Relaxed surfaces of Cu2CdGeSe4 (I-42m)

Miller indices refer to the conventional cell with roughly a = 5.8 Å, c = 11.2 Å. A slab's termination, or an adsorbate's site, needn't be the most stable one. Unless it was free, the lattice is the bulk crystal's, which may come from another functional.

A (001) slab (3 Cd, 6 Cu, 3 Ge and 12 Se atoms), relaxed in r2SCAN:
24
Lattice="5.7737 0 0 0 5.7737 0 0 0 31.0033" pbc="T T F"
Cu 0 2.887 8.335
Se 1.72 1.459 8.429
Se 4.053 4.315 8.429
Cd 0 0 9.899
Ge 2.887 2.887 9.975
Se 4.231 1.554 11.463
Se 1.542 4.22 11.463
Cu 2.887 0 12.721
Cu 0 2.887 12.738
Se 1.333 1.33 14.003
Se 4.44 4.444 14.003
Ge 0 0 15.502
Cd 2.887 2.887 15.502
Se 4.44 1.33 17
Se 1.333 4.444 17
Cu 2.887 0 18.282
Cu 0 2.887 18.265
Se 1.542 1.554 19.54
Se 4.231 4.22 19.54
Ge 2.887 2.887 21.028
Cd 0 0 21.104
Se 4.053 1.459 22.574
Se 1.72 4.315 22.574
Cu 0 2.887 22.668

A (001) slab (3 Cd, 6 Cu, 3 Ge and 12 Se atoms), relaxed in r2SCAN with the first 12 atoms held:
24
Lattice="5.7737 0 0 0 5.7737 0 0 0 29.7318" pbc="T T F"
Se 4.442 1.331 11.46
Se 1.331 4.442 11.46
Cu 2.887 0 12.731
Cu 0 2.887 12.731
Se 1.555 1.555 14.003
Se 4.218 4.218 14.003
Cd 0 0 15.502
Ge 2.887 2.887 15.502
Se 4.218 1.555 17.001
Se 1.555 4.218 17.001
Cu 2.887 0 18.272
Cu 0 2.887 18.272
Cu 2.887 0 7.455
Cu 0 2.887 7.455
Se 1.491 1.491 8.237
Se 4.283 4.283 8.237
Ge 0 0 9.842
Cd 2.887 2.887 10.07
Se 1.337 1.337 19.505
Se 4.437 4.437 19.505
Ge 0 0 21.056
Cd 2.887 2.887 21.14
Se 4.478 1.296 22.485
Se 1.296 4.478 22.485
